Relaxed point defects in BeGeAs2 (I-42d)

Each is one defect in a periodic cell, named by the atoms that it adds and removes. Nearby atoms may have rearranged, and its site needn't be the most stable one. Unless it was free, the lattice is the bulk crystal's, which may come from another functional.

One As vacancy (As23Be12Ge12, charge +1), relaxed in r2SCAN:
47
Lattice="2.7002 -8.1006 -5.4242 2.7002 8.1006 -5.4242 8.1006 -2.7002 5.4242" pbc="T T T"
Be 5.427 -2.735 -8.104
Be 5.175 2.94 -7.924
As 6.774 -1.379 -6.899
As 4.038 1.475 -6.778
As 4.116 -4.014 -6.649
Be 8.094 -2.674 -5.503
Be 2.749 -2.719 -5.438
Ge 5.421 0.002 -5.434
Ge 10.759 -0.006 -5.434
Ge 5.395 5.404 -5.386
Ge 5.408 -5.603 -5.203
As 6.918 -4.042 -4.072
As 3.919 -1.357 -4.075
As 9.274 -1.357 -4.088
As 6.891 1.361 -4.062
As 3.889 4.031 -4.057
As 12.29 -4.094 -4.03
Ge 5.401 -7.887 -2.918
Be 8.148 -5.368 -2.717
Ge 5.429 -2.686 -2.723
Ge 10.784 -2.692 -2.731
Be 2.746 0.005 -2.718
Be 8.105 0.003 -2.738
Ge 5.388 2.7 -2.693
Ge 10.766 2.716 -2.722
Be 8.086 5.414 -2.71
As 9.43 -9.565 -1.37
As 6.771 -6.553 -1.381
As 1.383 -1.211 -1.374
As 6.8 -1.211 -1.368
As 9.443 1.2 -1.362
As 6.756 4.202 -1.364
As 4.064 -4.174 -1.348
As 9.493 -4.207 -1.344
As 4.074 1.164 -1.311
Be 10.557 5.14 -0.23
Be 5.403 -5.402 -0.015
Ge 8.136 -2.701 -0.001
Be 5.464 -0.034 -0.031
Be 10.795 0.004 -0.007
Ge 8.079 2.676 -0.006
As 9.577 -6.734 1.318
As 6.583 -4.02 1.334
As 4.208 -1.313 1.331
As 9.626 -1.35 1.372
As 6.613 1.325 1.379
Ge 8.15 0.011 2.729

One As vacancy (As23Be12Ge12, charge -1), loosely relaxed in r2SCAN:
47
Lattice="2.7002 -8.1006 -5.4242 2.7002 8.1006 -5.4242 8.1006 -2.7002 5.4242" pbc="T T T"
Be 5.449 -2.694 -8.119
Be 5.257 2.875 -7.953
As 4.115 -3.878 -6.793
As 6.812 -1.518 -6.764
As 4.082 1.449 -6.763
Be 2.747 -2.697 -5.482
Be 8.087 -2.761 -5.418
Ge 5.455 -0.061 -5.416
Ge 10.768 0.005 -5.437
Be 2.733 2.701 -5.427
Ge 5.129 -5.587 -5.26
As 6.852 -4.122 -4.11
As 12.331 -4.043 -4.053
As 3.909 -1.363 -4.064
As 9.296 -1.373 -4.071
As 6.914 1.36 -4.068
As 3.927 4.044 -4.064
Ge 5.132 -7.907 -2.858
Be 8.08 -5.398 -2.728
Ge 5.452 -2.711 -2.749
Ge 10.799 -2.703 -2.717
Be 2.767 0.028 -2.715
Be 8.111 -0.004 -2.729
Ge 5.401 2.682 -2.687
As 9.463 -9.546 -1.376
As 6.74 -6.627 -1.396
As 9.443 -4.207 -1.362
As 1.422 -1.202 -1.364
As 6.753 -1.187 -1.356
As 9.481 1.197 -1.366
As 6.779 4.2 -1.358
As 4.098 -4.185 -1.345
As 4.025 1.244 -1.308
Be 10.636 5.222 -0.209
Be 5.454 -5.42 -0.019
Ge 2.753 -2.687 0.049
Ge 8.123 -2.675 -0.01
Be 5.376 -0.006 -0.026
Ge 8.118 2.691 -0.01
As 9.638 -6.756 1.313
As 6.615 -4.03 1.349
As 6.6 1.347 1.34
As 4.165 -1.274 1.408
As 9.623 -1.336 1.368
Ge 8.13 -5.387 2.704
Be 5.402 -2.68 2.702
Ge 8.147 0.069 2.707

One Be vacancy (As24Be11Ge12, charge -2), loosely relaxed in r2SCAN:
47
Lattice="2.7002 -8.1006 -5.4242 2.7002 8.1006 -5.4242 8.1006 -2.7002 5.4242" pbc="T T T"
Be 5.38 -2.674 -8.179
As 4.058 -3.898 -6.804
As 6.755 -1.493 -6.793
As 4.046 1.491 -6.789
Ge 5.353 -5.412 -5.383
Be 8.111 -2.694 -5.442
Ge 5.395 -0.006 -5.429
As 3.838 -6.863 -4.161
As 6.9 -4.034 -4.077
As 12.358 -3.953 -4.138
As 3.887 -1.359 -4.064
As 9.312 -1.358 -4.063
As 6.895 1.349 -4.057
As 3.913 4.056 -4.079
Be 2.737 -5.455 -2.759
Ge 5.386 -8.055 -2.742
Be 8.093 -5.401 -2.719
Ge 5.395 -2.709 -2.711
Ge 10.815 -2.746 -2.727
Be 2.669 -0.034 -2.691
Be 8.113 -0.006 -2.714
Ge 5.394 2.708 -2.701
As 4.057 -4.231 -1.359
As 6.751 -1.202 -1.35
As 9.451 1.214 -1.353
As 9.535 -9.651 -1.272
As 6.758 -6.608 -1.346
As 9.43 -4.196 -1.339
As 1.29 -1.172 -1.279
As 4.021 1.212 -1.347
As 6.771 4.199 -1.35
Ge 8.124 -8.134 -0.04
Be 5.416 -5.41 -0.001
Be 10.8 -5.42 -0.019
Ge 2.709 -2.681 -0.041
Ge 8.093 -2.7 0.028
Be 5.386 0.002 -0.011
Be 10.8 -0.003 -0.011
Ge 8.135 2.727 0.046
As 9.605 -6.781 1.345
As 6.59 1.355 1.341
As 6.608 -4.072 1.384
As 4.211 -1.351 1.375
As 9.591 -1.334 1.378
Ge 8.168 -5.398 2.726
Be 5.441 -2.678 2.738
Ge 8.042 -0.008 2.731

One Be vacancy (As24Be11Ge12, charge -1, atomic moments summing to 0.6 μB), loosely relaxed in r2SCAN:
47
Lattice="2.7002 -8.1006 -5.4242 2.7002 8.1006 -5.4242 8.1006 -2.7002 5.4242" pbc="T T T"
Be 5.37 -2.667 -8.163
Be 5.425 2.632 -8.173
As 4.056 -3.898 -6.786
As 6.749 -1.495 -6.784
As 4.047 1.486 -6.789
Ge 5.37 -5.41 -5.384
Be 8.108 -2.695 -5.437
Ge 5.395 -0.004 -5.426
Ge 10.828 -0.042 -5.433
Be 8.106 2.683 -5.422
Ge 5.4 5.414 -5.404
As 3.855 -6.891 -4.187
As 6.905 -4.037 -4.066
As 12.354 -3.956 -4.14
As 3.89 -1.368 -4.064
As 9.307 -1.361 -4.054
As 6.888 1.353 -4.059
As 3.896 4.051 -4.062
Ge 5.386 -8.06 -2.716
Be 8.1 -5.405 -2.714
Ge 5.405 -2.703 -2.707
Ge 10.815 -2.748 -2.724
Be 2.704 0.024 -2.722
Be 8.108 -0.002 -2.714
Ge 5.398 2.709 -2.697
Ge 10.818 2.695 -2.697
Be 8.117 5.388 -2.706
As 4.04 -4.222 -1.375
As 1.356 -1.178 -1.356
As 9.506 -9.652 -1.337
As 6.767 -6.608 -1.343
As 9.432 -4.2 -1.339
As 6.757 -1.203 -1.346
As 4.038 1.216 -1.343
As 9.438 1.21 -1.341
As 6.762 4.2 -1.348
Be 10.795 -5.416 -0.012
Ge 8.097 -2.701 0.021
Be 5.398 0 -0.01
Be 10.805 0.003 -0.016
Ge 8.125 2.732 0.047
As 6.589 1.353 1.347
As 9.617 -6.774 1.359
As 6.596 -4.072 1.362
As 4.213 -1.332 1.381
As 9.591 -1.321 1.361
Ge 8.064 0.006 2.724

One Ge vacancy (As24Be12Ge11, charge -4), loosely relaxed in r2SCAN:
47
Lattice="2.7002 -8.1006 -5.4242 2.7002 8.1006 -5.4242 8.1006 -2.7002 5.4242" pbc="T T T"
Be 5.497 -2.663 -8.079
Ge 8.046 -0.119 -8.063
Be 5.318 2.65 -8.079
As 4.066 -3.889 -6.768
As 6.633 -1.375 -6.62
As 4.145 1.388 -6.63
Be 8.036 -2.679 -5.49
Be 2.753 2.7 -5.496
Ge 5.407 -5.424 -5.415
Be 2.721 -2.645 -5.396
Ge 10.776 0.001 -5.402
Be 8.066 2.615 -5.377
Ge 5.414 5.366 -5.416
Be 2.711 8.086 -5.412
As 4.042 -1.243 -4.226
As 6.738 1.229 -4.212
As 6.876 -4.038 -4.053
As 9.254 -1.364 -4.083
As 3.909 -6.779 -4.03
As 12.301 -4.025 -4.008
As 3.899 4.039 -4.047
Ge 5.271 -2.667 -2.776
Be 2.755 -0.082 -2.795
Be 8.053 0.078 -2.803
Ge 5.505 2.666 -2.79
Be 8.095 -5.405 -2.724
Ge 10.839 -2.567 -2.649
As 6.741 -6.622 -1.375
As 9.46 -4.189 -1.38
As 1.374 -1.201 -1.355
As 6.746 -1.214 -1.418
As 4.061 1.213 -1.4
As 9.439 1.201 -1.354
As 9.449 -9.6 -1.349
As 4.05 -4.248 -1.334
As 6.732 4.229 -1.335
Be 5.413 -0.007 -0.061
Ge 8.092 -2.698 -0.022
Ge 8.121 2.746 0.001
As 9.624 -6.736 1.347
As 6.593 -4.079 1.344
As 9.623 -1.35 1.337
As 4.218 -1.336 1.333
As 6.614 1.343 1.339
Ge 8.109 -5.406 2.711
Be 5.399 -2.709 2.698
Ge 8.127 -0.005 2.711

One Ge vacancy (As24Be12Ge11, charge -2, atomic moments summing to 1.1 μB), loosely relaxed in r2SCAN:
47
Lattice="2.7002 -8.1006 -5.4242 2.7002 8.1006 -5.4242 8.1006 -2.7002 5.4242" pbc="T T T"
Be 5.43 -2.669 -8.117
Ge 8.072 -0.06 -8.121
Be 5.368 2.681 -8.143
As 4.065 -3.881 -6.761
As 6.664 -1.394 -6.724
As 4.136 1.444 -6.741
Be 8.036 -2.662 -5.453
Ge 5.415 -5.395 -5.411
Be 2.768 -2.604 -5.392
Be 8.048 2.628 -5.439
Be 2.733 2.651 -5.437
Ge 5.401 5.371 -5.423
As 4.102 -1.189 -4.163
As 3.911 -6.762 -4.069
As 12.291 -4.039 -4.058
As 9.293 -1.357 -4.089
As 6.821 1.269 -4.092
As 3.889 4.035 -4.06
As 6.89 -4.024 -4.045
Be 2.74 -0.079 -2.758
Be 8.111 -5.391 -2.72
Ge 5.311 -2.665 -2.748
Ge 10.83 -2.633 -2.681
Be 8.073 -0.027 -2.737
Ge 5.407 2.662 -2.739
Ge 10.806 2.682 -2.715
Be 8.085 5.388 -2.729
As 9.442 -9.601 -1.359
As 6.748 -6.608 -1.381
As 4.038 -4.228 -1.357
As 9.471 -4.189 -1.354
As 1.356 -1.216 -1.354
As 6.743 -1.237 -1.364
As 4.03 1.192 -1.362
As 9.442 1.175 -1.365
As 6.714 4.211 -1.366
Ge 8.099 -8.081 0
Ge 8.089 -2.72 0.002
Be 0.005 -0.01 -0.009
Be 5.407 -0.01 -0.034
Ge 8.097 2.713 -0.005
As 9.634 -6.712 1.337
As 4.207 -1.351 1.335
As 6.602 1.339 1.349
As 6.572 -4.096 1.358
As 9.601 -1.371 1.372
Ge 8.116 0.007 2.721

One Ge vacancy (As24Be12Ge11, charge -3, atomic moments summing to 0.6 μB), loosely relaxed in r2SCAN:
47
Lattice="2.7002 -8.1006 -5.4242 2.7002 8.1006 -5.4242 8.1006 -2.7002 5.4242" pbc="T T T"
Be 5.427 -2.675 -8.109
Ge 8.07 -0.062 -8.103
Be 5.371 2.665 -8.107
As 4.045 -3.892 -6.766
As 6.642 -1.406 -6.711
As 4.168 1.392 -6.694
Ge 5.414 -5.407 -5.427
Be 8.03 -2.658 -5.438
Be 2.72 -2.647 -5.38
Ge 10.787 0.001 -5.405
Be 8.069 2.63 -5.369
Be 2.764 2.664 -5.436
Ge 5.406 5.367 -5.415
Be 2.71 8.085 -5.428
As 4.043 -1.251 -4.222
As 6.755 1.239 -4.197
As 3.912 -6.766 -4.062
As 9.265 -1.344 -4.062
As 6.876 -4.033 -4.046
As 12.286 -4.029 -4.041
As 3.912 4.032 -4.036
Ge 5.277 -2.661 -2.774
Be 2.76 -0.082 -2.785
Be 8.057 0.073 -2.776
Ge 5.5 2.657 -2.774
Be 8.098 -5.402 -2.72
Ge 10.823 -2.613 -2.669
Be 8.097 5.39 -2.718
As 9.449 -9.601 -1.352
As 6.745 -6.609 -1.358
As 9.454 -4.194 -1.362
As 1.377 -1.205 -1.356
As 6.734 -1.21 -1.408
As 4.06 1.211 -1.391
As 9.459 1.181 -1.35
As 4.06 -4.234 -1.329
As 6.713 4.24 -1.336
Ge 8.083 -2.693 -0.02
Be 5.407 -0.004 -0.048
Ge 8.109 2.73 -0.007
As 4.213 -1.346 1.34
As 6.607 1.345 1.342
As 9.62 -6.739 1.356
As 6.593 -4.075 1.35
As 9.615 -1.366 1.353
Ge 8.109 -5.405 2.716
Ge 8.118 -0.005 2.707

One Ge vacancy (As24Be12Ge11, charge -1, atomic moments summing to 1.6 μB), loosely relaxed in r2SCAN:
47
Lattice="2.7002 -8.1006 -5.4242 2.7002 8.1006 -5.4242 8.1006 -2.7002 5.4242" pbc="T T T"
Be 5.418 -2.678 -8.12
Ge 8.076 -0.038 -8.105
Be 5.399 2.674 -8.137
As 4.061 -3.906 -6.781
As 6.718 -1.47 -6.726
As 4.08 1.5 -6.735
Be 8.075 2.662 -5.452
Ge 5.409 -5.401 -5.413
Be 2.72 -2.683 -5.447
Be 8.088 -2.692 -5.421
Be 2.701 2.688 -5.418
Ge 5.404 5.386 -5.425
As 3.91 -6.77 -4.068
As 6.903 -4.043 -4.056
As 12.303 -4.037 -4.059
As 9.304 -1.358 -4.072
As 3.95 -1.302 -4.127
As 6.858 1.317 -4.109
As 3.893 4.049 -4.059
Be 8.106 -5.405 -2.724
Ge 5.369 -2.673 -2.75
Ge 10.829 -2.654 -2.676
Be 2.731 0.004 -2.748
Be 8.072 -0.011 -2.743
Ge 5.416 2.677 -2.748
Be 8.091 5.39 -2.727
As 9.441 -9.607 -1.355
As 6.76 -6.609 -1.366
As 4.047 -4.202 -1.369
As 9.452 -4.195 -1.363
As 1.374 -1.213 -1.375
As 6.745 -1.214 -1.361
As 4.047 1.208 -1.359
As 9.439 1.192 -1.37
As 6.736 4.204 -1.37
Ge 8.1 -8.098 0.003
Ge 8.088 -2.715 -0.003
Be 0.012 -0.006 -0.019
Be 5.399 -0.005 -0.02
Ge 8.102 2.714 0.004
As 6.602 1.343 1.348
As 9.619 -6.744 1.354
As 6.581 -4.08 1.355
As 4.198 -1.351 1.354
As 9.583 -1.348 1.36
Ge 8.105 -5.411 2.702
Ge 8.096 -0.001 2.718

One interstitial As atom (As25Be12Ge12, charge +1), loosely relaxed in r2SCAN:
49
Lattice="2.7002 -8.1006 -5.4242 2.7002 8.1006 -5.4242 8.1006 -2.7002 5.4242" pbc="T T T"
As 5.026 1.228 -9.884
Be 5.433 -2.762 -8.153
Ge 8.235 -0.045 -8.042
As 4.083 -3.862 -6.761
As 6.748 -1.507 -6.812
As 4.085 1.469 -6.791
Ge 5.619 -5.245 -5.527
Be 8.172 -2.639 -5.48
Be 2.724 2.685 -5.467
Be 2.734 -2.645 -5.42
Ge 5.448 0.006 -5.424
Ge 5.418 5.402 -5.353
As 12.134 -4.343 -4.065
As 7.038 -3.934 -4.061
As 3.94 -1.327 -4.055
As 9.358 -1.342 -4.099
As 6.959 1.345 -4.08
As 3.904 4.001 -4.075
As 4.458 -6.287 -3.731
Be 8.122 -5.393 -2.718
Ge 5.44 -2.679 -2.705
Ge 10.812 -2.742 -2.741
Be 2.733 0.022 -2.716
Be 8.145 -0.025 -2.746
Ge 5.439 2.674 -2.749
Be 8.103 5.317 -2.691
Be 2.665 -5.236 -2.644
As 9.43 -9.484 -1.392
As 6.794 -1.191 -1.355
As 4.1 1.18 -1.362
As 9.468 1.177 -1.386
As 6.759 4.153 -1.354
As 6.775 -6.527 -1.31
As 9.459 -4.202 -1.344
As 4.065 -4.147 -1.293
As 1.432 -1.209 -1.347
Be 10.582 4.832 -0.135
Be 5.412 -5.371 0.007
Ge 8.119 -2.694 0.006
Be 5.399 -0.079 -0.001
Ge 7.971 2.521 -0.034
Ge 8.127 -7.976 0.052
As 9.643 -1.351 1.345
As 9.618 -6.609 1.397
As 6.606 -4.017 1.369
As 4.262 -1.386 1.418
As 6.514 1.249 1.385
Ge 8.093 -5.34 2.723
Ge 8.174 0.034 2.681

One interstitial As atom (As25Be12Ge12, charge +3), loosely relaxed in r2SCAN:
49
Lattice="2.7002 -8.1006 -5.4242 2.7002 8.1006 -5.4242 8.1006 -2.7002 5.4242" pbc="T T T"
Be 5.489 -2.632 -8.085
As 4.1 1.479 -6.828
As 4.038 -3.962 -6.723
As 6.763 -1.442 -6.745
Be 2.767 2.636 -5.526
Ge 5.443 -5.425 -5.383
Be 8.053 -2.681 -5.412
Ge 5.393 0.014 -5.401
Ge 10.771 0.023 -5.375
As 6.924 -4.058 -4.055
As 12.263 -3.986 -4.115
As 3.913 -1.37 -4.074
As 9.29 -1.358 -4.057
As 6.928 1.359 -4.066
As 4.087 4.082 -4.09
As 3.896 -6.743 -4.047
Ge 5.414 -8.066 -2.703
Be 2.717 -5.374 -2.734
Be 8.099 -5.41 -2.698
Ge 5.409 -2.721 -2.733
Ge 10.754 -2.695 -2.678
Be 8.042 -0.07 -2.742
Be 2.761 -0.037 -2.712
Ge 5.421 2.604 -2.652
Be 8.083 5.386 -2.734
As 4.058 -4.202 -1.365
As 1.352 -1.156 -1.374
As 6.726 -1.215 -1.369
As 9.37 1.269 -1.447
As 6.628 4.286 -1.419
As 6.758 -6.587 -1.335
As 9.438 -4.214 -1.345
As 4.035 1.162 -1.327
As 9.339 -9.69 -1.244
Ge 2.795 -2.592 -0.092
Ge 7.962 2.81 -0.1
Be 5.405 -5.385 -0.009
Be 10.787 -5.371 0
Ge 8.053 -2.72 -0.045
Be 0.051 0.024 -0.01
Be 5.42 -0.021 -0.025
As 9.688 1.331 1.326
As 9.619 -6.743 1.357
As 6.59 -4.049 1.357
As 9.566 -1.42 1.392
As 4.219 -1.311 1.383
As 6.585 1.311 1.379
Ge 8.142 -5.357 2.679
Ge 7.981 -0.134 2.838

One interstitial As atom (As25Be12Ge12, charge -1), loosely relaxed in r2SCAN:
49
Lattice="2.7002 -8.1006 -5.4242 2.7002 8.1006 -5.4242 8.1006 -2.7002 5.4242" pbc="T T T"
Be 5.426 -2.745 -8.137
As 6.758 -1.489 -6.793
As 4.052 1.514 -6.785
As 4.117 -3.911 -6.732
Be 8.136 -2.664 -5.477
Ge 5.468 -5.424 -5.434
Ge 5.407 0.013 -5.431
Be 2.702 2.672 -5.393
Ge 5.407 5.377 -5.424
Be 2.76 8.037 -5.37
As 8.878 -6.092 -4.491
As 3.936 -6.764 -4.079
As 6.939 -4.017 -4.08
As 3.903 -1.407 -4.125
As 9.325 -1.35 -4.073
As 6.928 1.362 -4.082
As 3.899 4.024 -4.078
As 12.361 -4.05 -4.013
Ge 5.359 -2.761 -2.82
Ge 5.442 -8.107 -2.739
Be 2.71 -5.424 -2.734
Ge 10.821 -2.71 -2.706
Be 2.776 -0.197 -2.702
Be 8.083 -0.022 -2.734
Ge 10.75 2.645 -2.676
Ge 5.434 2.731 -2.734
Be 8.069 -5.297 -2.637
As 6.702 -1.283 -1.493
As 4.024 1.177 -1.469
As 6.778 4.402 -1.533
As 6.794 -6.623 -1.362
As 4.045 -4.232 -1.377
As 1.356 -1.249 -1.36
As 9.488 -9.721 -1.26
As 9.472 -4.211 -1.346
As 9.325 1.156 -1.227
Be 5.362 -0.011 -0.151
Ge 8.083 2.958 -0.094
Ge 8.157 -8.123 0.001
Be 5.43 -5.407 -0.036
Be 10.794 -5.437 -0.031
Ge 8.132 -2.664 0.008
As 7.422 0.024 0.936
As 6.631 -4.057 1.324
As 4.238 -1.303 1.264
As 9.612 -6.75 1.37
As 9.845 -1.523 1.422
Be 5.484 -2.606 2.573
Ge 8.402 -0.286 2.977

One interstitial As atom (As25Be12Ge12, charge -3), loosely relaxed in r2SCAN:
49
Lattice="2.7002 -8.1006 -5.4242 2.7002 8.1006 -5.4242 8.1006 -2.7002 5.4242" pbc="T T T"
Be 5.41 -0.016 -10.829
Be 5.384 -2.748 -8.108
Ge 8.107 -0.022 -8.094
As 4.136 1.537 -6.857
As 6.74 -1.559 -6.732
As 4.198 -3.802 -6.53
Be 8.155 -2.766 -5.426
Ge 5.379 0.014 -5.417
Ge 5.416 5.375 -5.428
Ge 5.515 -5.387 -5.327
Be 2.812 -2.615 -5.316
Ge 10.801 -0.097 -5.341
As 3.935 -6.769 -4.069
As 6.916 1.376 -4.088
As 3.851 4.022 -4.105
As 7.162 -4.223 -3.958
As 12.353 -4.05 -4.049
As 9.264 -1.396 -4.016
As 3.864 -1.243 -3.964
Be 2.786 -5.382 -2.751
Ge 5.5 -2.7 -2.849
Ge 10.838 -2.712 -2.707
Be 2.606 0.01 -2.689
Be 8.089 0.017 -2.728
Ge 5.392 2.735 -2.729
Be 8.426 -5.766 -2.551
Ge 10.22 -7.409 -2.085
As 3.919 1.23 -1.478
As 9.482 1.235 -1.458
As 6.813 4.316 -1.47
As 9.568 -4.303 -1.381
As 4.105 -4.166 -1.399
As 6.759 -1.171 -1.379
As 9.459 -9.637 -1.307
As 6.804 -6.661 -1.305
As 1.338 -1.213 -1.344
Ge 8.15 -2.762 -0.152
Be 5.238 -0.026 -0.222
Be 10.837 -0.035 -0.11
Ge 8.12 2.736 -0.065
Be 5.418 -5.393 -0.039
As 6.114 1.688 0.816
As 9.792 -1.597 1.122
As 8.362 0.331 1.204
As 6.626 -4.017 1.28
As 4.216 -1.295 1.297
As 9.661 -6.74 1.356
Ge 8.114 -5.378 2.639
Be 5.459 -2.621 2.619

One interstitial As atom (As25Be12Ge12, charge +2, atomic moments summing to 0.6 μB), loosely relaxed in r2SCAN:
49
Lattice="2.7002 -8.1006 -5.4242 2.7002 8.1006 -5.4242 8.1006 -2.7002 5.4242" pbc="T T T"
Be 5.469 -2.751 -8.145
Ge 8.206 -0.062 -8.042
As 4.087 -3.862 -6.775
As 6.755 -1.513 -6.779
As 4.097 1.477 -6.761
Ge 5.589 -5.266 -5.518
Be 8.161 -2.67 -5.459
Be 2.754 -2.651 -5.432
Ge 5.459 0.007 -5.403
Be 2.735 2.701 -5.449
Ge 5.423 5.413 -5.357
As 12.915 -1.458 -4.391
As 9.342 -1.363 -4.078
As 3.946 -1.334 -4.056
As 6.963 1.349 -4.065
As 3.928 4.011 -4.064
As 12.205 -4.257 -4.05
As 7.008 -3.97 -4.044
As 4.338 -6.381 -3.798
Be 8.131 -5.399 -2.717
Ge 5.449 -2.668 -2.701
Ge 10.796 -2.735 -2.689
Be 2.749 0.023 -2.731
Be 8.14 -0.023 -2.73
Ge 5.445 2.671 -2.734
Be 8.081 5.294 -2.726
Be 2.728 -5.229 -2.588
As 9.4 -9.504 -1.44
As 1.441 -1.226 -1.39
As 4.096 1.182 -1.359
As 9.481 1.17 -1.377
As 6.751 -6.532 -1.342
As 9.449 -4.217 -1.323
As 4.101 -4.121 -1.272
As 6.794 -1.184 -1.346
As 6.761 4.161 -1.347
Be 10.565 4.902 -0.28
Ge 8.083 -7.989 0.035
Be 5.419 -5.377 0.016
Ge 8.122 -2.685 0.01
Be 5.419 -0.038 -0.001
Ge 8.026 2.566 -0.043
As 9.658 -1.353 1.343
As 9.648 -6.647 1.366
As 6.632 -4.039 1.362
As 4.267 -1.359 1.404
As 6.567 1.286 1.382
Ge 8.104 -5.385 2.715
Ge 8.193 0.03 2.675

One interstitial As atom (As25Be12Ge12, charge -2, atomic moments summing to 0.5 μB), loosely relaxed in r2SCAN:
49
Lattice="2.7002 -8.1006 -5.4242 2.7002 8.1006 -5.4242 8.1006 -2.7002 5.4242" pbc="T T T"
Be 5.433 -0.023 -10.813
Be 5.416 -2.74 -8.123
Ge 8.122 -0.009 -8.104
As 4.152 1.519 -6.853
As 4.151 -3.857 -6.668
As 6.753 -1.537 -6.748
Be 2.802 2.654 -5.511
Ge 5.482 -5.404 -5.403
Be 2.808 -2.66 -5.363
Be 8.149 -2.731 -5.434
Ge 5.408 0.014 -5.41
Ge 10.783 -0.094 -5.322
As 3.947 -6.765 -4.076
As 6.945 1.372 -4.07
As 3.907 4.03 -4.094
As 7.078 -4.178 -4.009
As 12.35 -4.06 -4.048
As 9.265 -1.396 -3.991
As 3.874 -1.267 -4.006
Ge 5.453 -2.714 -2.851
Be 2.784 -5.387 -2.753
Ge 10.844 -2.714 -2.7
Be 2.658 -0.017 -2.683
Be 8.095 -0.001 -2.694
Ge 5.429 2.732 -2.727
Be 8.374 -5.703 -2.553
Ge 10.116 -7.425 -2.135
As 3.999 1.2 -1.453
As 6.814 4.37 -1.507
As 9.571 -4.293 -1.379
As 4.104 -4.175 -1.387
As 6.763 -1.242 -1.394
As 9.455 -9.638 -1.252
As 6.796 -6.659 -1.299
As 1.36 -1.211 -1.334
As 9.464 1.205 -1.347
Ge 8.214 -2.772 -0.118
Be 5.39 0.007 -0.132
Ge 8.106 2.844 -0.117
Be 5.44 -5.378 -0.022
Ge 2.744 -2.709 -0.007
As 6.095 1.926 0.775
As 7.925 -0.001 1.106
As 9.825 -1.528 1.195
As 6.669 -4.015 1.311
As 4.243 -1.282 1.307
As 9.638 -6.748 1.36
Be 5.493 -2.598 2.616
Ge 8.119 -5.4 2.7

One interstitial Ge atom (As24Be12Ge13, charge +2), loosely relaxed in r2SCAN:
49
Lattice="2.7002 -8.1006 -5.4242 2.7002 8.1006 -5.4242 8.1006 -2.7002 5.4242" pbc="T T T"
Be 5.468 -2.649 -8.096
As 6.757 -1.46 -6.758
As 4.077 1.469 -6.832
As 4.043 -3.956 -6.725
Ge 5.429 -5.435 -5.4
Be 8.058 -2.696 -5.43
Ge 5.38 0.002 -5.419
Ge 10.761 0.002 -5.391
As 3.892 -6.757 -4.061
As 6.916 -4.066 -4.07
As 12.266 -3.991 -4.106
As 3.898 -1.383 -4.085
As 9.274 -1.366 -4.068
As 6.909 1.338 -4.083
As 4.033 4.057 -4.112
Be 8.068 5.383 -2.755
Ge 5.406 -8.083 -2.714
Be 2.705 -5.397 -2.739
Be 8.096 -5.421 -2.719
Ge 5.401 -2.725 -2.743
Ge 10.752 -2.703 -2.703
Be 2.727 -0.052 -2.725
Be 8.046 -0.055 -2.75
Ge 5.399 2.62 -2.707
As 9.391 1.237 -1.458
As 6.754 -6.6 -1.352
As 4.052 -4.212 -1.379
As 9.431 -4.224 -1.362
As 1.35 -1.189 -1.37
As 6.729 -1.223 -1.378
As 4.028 1.165 -1.36
As 6.626 4.267 -1.441
As 9.339 -9.706 -1.263
Ge 2.773 -2.643 -0.067
Be 10.84 -0.074 -0.105
Ge 7.972 2.799 -0.119
Be 5.393 -5.408 -0.023
Be 10.779 -5.397 -0.013
Ge 8.049 -2.739 -0.042
Be 0.033 0.003 -0.015
Be 5.402 -0.024 -0.047
As 9.603 -6.76 1.349
As 6.573 -4.067 1.344
Ge 9.584 1.328 1.329
As 9.56 -1.441 1.368
As 4.211 -1.316 1.356
As 6.574 1.307 1.351
Ge 8.124 -5.374 2.668
Ge 7.977 -0.141 2.822

One interstitial Ge atom (As24Be12Ge13, charge +1, atomic moments summing to 0.5 μB), loosely relaxed in r2SCAN:
49
Lattice="2.7002 -8.1006 -5.4242 2.7002 8.1006 -5.4242 8.1006 -2.7002 5.4242" pbc="T T T"
Be 5.479 -2.632 -8.103
As 6.759 -1.472 -6.754
As 4.081 1.495 -6.834
As 4.054 -3.931 -6.736
Ge 5.425 -5.434 -5.41
Be 8.058 -2.695 -5.425
Ge 5.379 0.007 -5.422
Ge 10.756 -0.008 -5.394
Be 8.089 2.68 -5.448
As 3.885 -6.759 -4.067
As 6.915 -4.066 -4.069
As 12.273 -4.001 -4.095
As 3.883 -1.382 -4.086
As 9.244 -1.353 -4.065
As 6.918 1.339 -4.076
As 4.025 4.06 -4.111
Be 8.065 5.378 -2.76
Ge 5.406 -8.086 -2.713
Be 2.712 -5.392 -2.745
Be 8.1 -5.424 -2.725
Ge 5.398 -2.718 -2.741
Ge 10.751 -2.684 -2.713
Be 2.716 -0.047 -2.731
Be 8.04 -0.047 -2.743
Ge 5.401 2.629 -2.697
As 6.757 -6.593 -1.355
As 4.059 -4.222 -1.382
As 9.437 -4.233 -1.372
As 1.35 -1.178 -1.371
As 6.731 -1.216 -1.37
As 4.022 1.145 -1.36
As 9.4 1.2 -1.445
As 6.627 4.299 -1.44
As 9.33 -9.727 -1.262
Ge 2.773 -2.643 -0.065
Be 10.848 -0.086 -0.098
Ge 7.971 2.794 -0.123
Be 10.78 -5.398 -0.018
Ge 8.05 -2.754 -0.031
Be 0.024 -0.008 -0.011
Be 5.402 -0.019 -0.044
As 9.605 -6.758 1.343
As 6.554 -4.085 1.348
Ge 9.627 1.337 1.327
As 9.568 -1.436 1.355
As 4.227 -1.311 1.356
As 6.563 1.299 1.354
Ge 8.115 -5.385 2.682
Ge 7.976 -0.137 2.822
